Relaxed structures from a DFT study of N2O adsorbed on Si(111), with one H on each top Si atom

They can include metastable forms and reference structures, such as a clean host or a free molecule. Learned potentials proposed many of the starting structures, and made any amorphous part.

A slab (H18N2OSi54), relaxed in r2SCAN+rVV10 with the first 27 atoms held:
75
Lattice="11.531 0 0 -5.7655 9.9862 0 0 0 27" pbc="T T F"
H 1.922 1.11 5
H 5.766 1.11 5
H 9.609 1.11 5
H 0 4.438 5
H 3.844 4.438 5
H 7.687 4.438 5
H -1.922 7.767 5
H 1.922 7.767 5
H 5.766 7.767 5
Si 1.922 1.11 6.496
Si 5.766 1.11 6.496
Si 9.609 1.11 6.496
Si 0 4.438 6.496
Si 3.844 4.438 6.496
Si 7.687 4.438 6.496
Si -1.922 7.767 6.496
Si 1.922 7.767 6.496
Si 5.766 7.767 6.496
Si 0 0 7.28
Si 3.844 0 7.28
Si 7.687 0 7.28
Si -1.922 3.329 7.28
Si 1.922 3.329 7.28
Si 5.766 3.329 7.28
Si -3.844 6.657 7.28
Si 0 6.657 7.28
Si 3.844 6.657 7.28
Si 0 0 9.629
Si 3.844 0 9.629
Si 7.688 0 9.629
Si -1.921 3.328 9.629
Si 1.922 3.329 9.631
Si 5.766 3.328 9.629
Si -3.843 6.658 9.626
Si 0.002 6.657 9.63
Si 3.843 6.657 9.63
Si 0.002 2.218 10.418
Si 3.844 2.218 10.418
Si 7.688 2.219 10.416
Si -1.922 5.548 10.411
Si 1.923 5.547 10.423
Si 5.767 5.548 10.411
Si -3.843 8.875 10.413
Si 0.001 8.876 10.415
Si 3.845 8.876 10.415
Si 0.003 2.216 12.771
Si 3.844 2.216 12.771
Si 7.689 2.218 12.767
Si -1.923 5.55 12.76
Si 5.77 5.55 12.76
Si 1.923 5.55 12.779
Si -3.842 8.875 12.762
Si 0.001 8.877 12.766
Si 3.845 8.877 12.766
Si 1.924 1.104 13.533
Si 5.768 1.108 13.531
Si 9.611 1.108 13.531
Si -0.005 4.438 13.524
Si 3.853 4.438 13.524
Si 7.689 4.438 13.526
Si -1.921 7.767 13.527
Si 1.924 7.772 13.534
Si 5.768 7.766 13.527
H 1.924 1.083 15.026
H 5.769 1.107 15.026
H 9.61 1.107 15.026
H -0.038 4.443 15.019
H 3.886 4.443 15.019
H 7.689 4.442 15.022
H -1.921 7.763 15.023
H 1.924 7.784 15.028
H 5.769 7.763 15.023
O 1.926 3.303 16.801
N 1.927 4.471 16.965
N 1.929 5.588 17.114

A slab (H18N2OSi54), relaxed in r2SCAN+rVV10 with the first 27 atoms held:
75
Lattice="11.531 0 0 -5.7655 9.9862 0 0 0 27" pbc="T T F"
H 1.922 1.11 5
H 5.766 1.11 5
H 9.609 1.11 5
H 0 4.438 5
H 3.844 4.438 5
H 7.687 4.438 5
H -1.922 7.767 5
H 1.922 7.767 5
H 5.766 7.767 5
Si 1.922 1.11 6.496
Si 5.766 1.11 6.496
Si 9.609 1.11 6.496
Si 0 4.438 6.496
Si 3.844 4.438 6.496
Si 7.687 4.438 6.496
Si -1.922 7.767 6.496
Si 1.922 7.767 6.496
Si 5.766 7.767 6.496
Si 0 0 7.28
Si 3.844 0 7.28
Si 7.687 0 7.28
Si -1.922 3.329 7.28
Si 1.922 3.329 7.28
Si 5.766 3.329 7.28
Si -3.844 6.657 7.28
Si 0 6.657 7.28
Si 3.844 6.657 7.28
Si 3.844 0.001 9.627
Si 7.689 -0.001 9.63
Si 11.53 -0.001 9.63
Si -1.921 3.329 9.629
Si 1.923 3.328 9.628
Si 5.766 3.328 9.628
Si -3.843 6.657 9.629
Si 0 6.657 9.629
Si 3.844 6.658 9.631
Si 0.001 2.219 10.415
Si 3.845 2.218 10.415
Si 7.688 2.219 10.415
Si -1.921 5.547 10.416
Si 1.923 5.547 10.415
Si 5.766 5.547 10.415
Si -3.842 8.877 10.412
Si 0 8.877 10.412
Si 3.845 8.876 10.426
Si 0.001 2.219 12.766
Si 3.845 2.218 12.765
Si 7.689 2.219 12.766
Si -1.921 5.547 12.767
Si 1.923 5.544 12.766
Si 5.766 5.544 12.767
Si -3.84 8.878 12.762
Si -0.002 8.878 12.762
Si 3.845 8.879 12.784
Si 1.923 1.109 13.528
Si 5.767 1.109 13.528
Si 9.611 1.116 13.535
Si 0.002 4.437 13.529
Si 3.845 4.435 13.531
Si 7.689 4.437 13.53
Si -1.92 7.766 13.527
Si 1.916 7.764 13.524
Si 5.774 7.764 13.524
H 1.923 1.106 15.024
H 5.767 1.106 15.024
H 9.611 1.137 15.029
H 0.004 4.437 15.025
H 3.844 4.429 15.025
H 7.688 4.437 15.025
H -1.92 7.77 15.022
H 1.884 7.758 15.019
H 5.808 7.758 15.02
O 3.837 8.911 16.835
N 3.84 7.741 16.985
N 3.842 6.623 17.122

A slab (H18N2OSi54), relaxed in r2SCAN+rVV10 with the first 27 atoms held:
75
Lattice="11.531 0 0 -5.7655 9.9862 0 0 0 27" pbc="T T F"
H 1.922 1.11 5
H 5.766 1.11 5
H 9.609 1.11 5
H 0 4.438 5
H 3.844 4.438 5
H 7.687 4.438 5
H -1.922 7.767 5
H 1.922 7.767 5
H 5.766 7.767 5
Si 1.922 1.11 6.496
Si 5.766 1.11 6.496
Si 9.609 1.11 6.496
Si 0 4.438 6.496
Si 3.844 4.438 6.496
Si 7.687 4.438 6.496
Si -1.922 7.767 6.496
Si 1.922 7.767 6.496
Si 5.766 7.767 6.496
Si 0 0 7.28
Si 3.844 0 7.28
Si 7.687 0 7.28
Si -1.922 3.329 7.28
Si 1.922 3.329 7.28
Si 5.766 3.329 7.28
Si -3.844 6.657 7.28
Si 0 6.657 7.28
Si 3.844 6.657 7.28
Si -1.921 3.336 9.623
Si 1.93 3.322 9.619
Si 5.758 3.321 9.619
Si -3.844 6.657 9.626
Si 0.001 6.657 9.626
Si 3.844 6.689 9.643
Si -1.921 9.977 9.63
Si 1.93 9.983 9.639
Si 5.759 9.984 9.638
Si 0.001 2.224 10.395
Si 3.845 2.205 10.421
Si 7.688 2.224 10.394
Si 1.929 5.542 10.387
Si 5.76 5.541 10.385
Si -1.921 5.552 10.416
Si -3.848 8.873 10.417
Si 0.006 8.873 10.418
Si 3.845 8.908 10.512
Si 0.028 2.261 12.732
Si 7.66 2.263 12.73
Si 1.924 5.485 12.722
Si 5.764 5.485 12.718
Si 3.844 2.173 12.775
Si -1.921 5.556 12.767
Si -3.857 8.858 12.767
Si 0.017 8.859 12.768
Si 3.845 8.665 12.904
Si 1.899 1.092 13.537
Si 5.791 1.093 13.535
Si 0.013 4.449 13.509
Si 3.845 4.397 13.515
Si 7.675 4.452 13.506
Si 1.869 7.642 13.539
Si 5.822 7.641 13.534
Si -1.92 7.777 13.528
Si 9.608 1.571 13.779
O 3.84 9.936 13.958
H 1.89 1.104 15.031
H 5.803 1.106 15.03
H 0.041 4.438 15.003
H 3.847 4.435 15.009
H 7.645 4.44 15
H 1.847 7.609 15.033
H 5.852 7.596 15.028
H -1.92 7.773 15.024
H 9.606 2.168 15.146
N 4.914 9.813 17.008
N 3.976 9.296 17.223

A slab (H18N2OSi54), relaxed in r2SCAN+rVV10 with the first 27 atoms held:
75
Lattice="11.531 0 0 -5.7655 9.9862 0 0 0 27" pbc="T T F"
H 1.922 1.11 5
H 5.766 1.11 5
H 9.609 1.11 5
H 0 4.438 5
H 3.844 4.438 5
H 7.687 4.438 5
H -1.922 7.767 5
H 1.922 7.767 5
H 5.766 7.767 5
Si 1.922 1.11 6.496
Si 5.766 1.11 6.496
Si 9.609 1.11 6.496
Si 0 4.438 6.496
Si 3.844 4.438 6.496
Si 7.687 4.438 6.496
Si -1.922 7.767 6.496
Si 1.922 7.767 6.496
Si 5.766 7.767 6.496
Si 0 0 7.28
Si 3.844 0 7.28
Si 7.687 0 7.28
Si -1.922 3.329 7.28
Si 1.922 3.329 7.28
Si 5.766 3.329 7.28
Si -3.844 6.657 7.28
Si 0 6.657 7.28
Si 3.844 6.657 7.28
Si 0.001 -0.001 9.626
Si 7.695 0.004 9.63
Si -1.921 3.33 9.626
Si 1.915 3.325 9.623
Si 5.764 3.336 9.638
Si 7.66 6.641 9.643
Si 0.003 6.668 9.619
Si 3.85 6.652 9.639
Si -1.911 9.982 9.618
Si -0.003 2.217 10.416
Si 3.84 2.215 10.393
Si 7.688 2.224 10.417
Si 1.918 5.545 10.396
Si -1.919 5.556 10.387
Si -3.835 8.873 10.384
Si 0.012 8.883 10.42
Si 3.849 8.873 10.417
Si 5.738 5.531 10.512
Si 3.82 2.172 12.729
Si -1.867 5.58 12.722
Si 1.873 5.551 12.733
Si -3.788 8.903 12.718
Si -0.006 2.215 12.767
Si 7.696 2.242 12.768
Si 0.039 8.9 12.774
Si 3.865 8.872 12.768
Si 5.95 5.651 12.905
Si 1.918 1.09 13.507
Si 5.769 1.139 13.534
Si 9.601 1.104 13.528
Si -0.014 4.442 13.508
Si 7.825 4.453 13.538
Si -1.886 7.786 13.514
Si 1.947 7.755 13.538
Si 5.846 7.876 13.535
Si 3.445 4.205 13.778
O 4.853 5.01 13.96
H 1.943 1.07 15.001
H 5.752 1.142 15.029
H 9.605 1.106 15.024
H 7.865 4.45 15.033
H -0.019 4.472 15.002
H 1.94 7.741 15.032
H -1.919 7.769 15.009
H 5.871 7.923 15.028
H 2.928 3.903 15.144
N 4.282 6.081 16.969
N 5.184 5.534 17.254

A slab (H18N2OSi54), relaxed in r2SCAN+rVV10 with the first 27 atoms held:
75
Lattice="11.531 0 0 -5.7655 9.9862 0 0 0 27" pbc="T T F"
H 1.922 1.11 5
H 5.766 1.11 5
H 9.609 1.11 5
H 0 4.438 5
H 3.844 4.438 5
H 7.687 4.438 5
H -1.922 7.767 5
H 1.922 7.767 5
H 5.766 7.767 5
Si 1.922 1.11 6.496
Si 5.766 1.11 6.496
Si 9.609 1.11 6.496
Si 0 4.438 6.496
Si 3.844 4.438 6.496
Si 7.687 4.438 6.496
Si -1.922 7.767 6.496
Si 1.922 7.767 6.496
Si 5.766 7.767 6.496
Si 0 0 7.28
Si 3.844 0 7.28
Si 7.687 0 7.28
Si -1.922 3.329 7.28
Si 1.922 3.329 7.28
Si 5.766 3.329 7.28
Si -3.844 6.657 7.28
Si 0 6.657 7.28
Si 3.844 6.657 7.28
Si 0 -0.001 9.626
Si 3.836 0.004 9.63
Si -1.914 3.325 9.623
Si 1.922 3.329 9.626
Si 5.768 3.337 9.639
Si 3.871 6.642 9.643
Si -0.002 6.667 9.619
Si 7.682 6.652 9.639
Si 1.911 9.983 9.619
Si 0.005 2.216 10.416
Si 3.845 2.224 10.417
Si 7.693 2.216 10.394
Si -1.916 5.544 10.396
Si 1.92 5.556 10.387
Si -3.847 8.873 10.417
Si -0.011 8.882 10.421
Si 3.836 8.874 10.385
Si 5.793 5.532 10.511
Si 7.713 2.171 12.731
Si -1.868 5.548 12.733
Si 1.872 5.579 12.722
Si 3.79 8.905 12.718
Si 0.009 2.214 12.767
Si 3.838 2.241 12.768
Si -3.865 8.871 12.768
Si -0.039 8.898 12.776
Si 5.584 5.652 12.904
Si 1.933 1.103 13.528
Si 5.765 1.137 13.535
Si 9.616 1.09 13.506
Si 0.021 4.441 13.509
Si 3.712 4.453 13.539
Si -1.946 7.753 13.538
Si 1.889 7.786 13.515
Si 5.686 7.875 13.534
Si 8.09 4.204 13.778
O 6.686 5.015 13.956
H 1.929 1.105 15.024
H 5.782 1.142 15.029
H 9.592 1.07 15.001
H 3.672 4.449 15.033
H 0.024 4.471 15.003
H -1.94 7.739 15.032
H 1.923 7.769 15.009
H 5.662 7.923 15.028
H 8.606 3.902 15.144
N 7.165 6.015 16.992
N 6.242 5.48 17.229
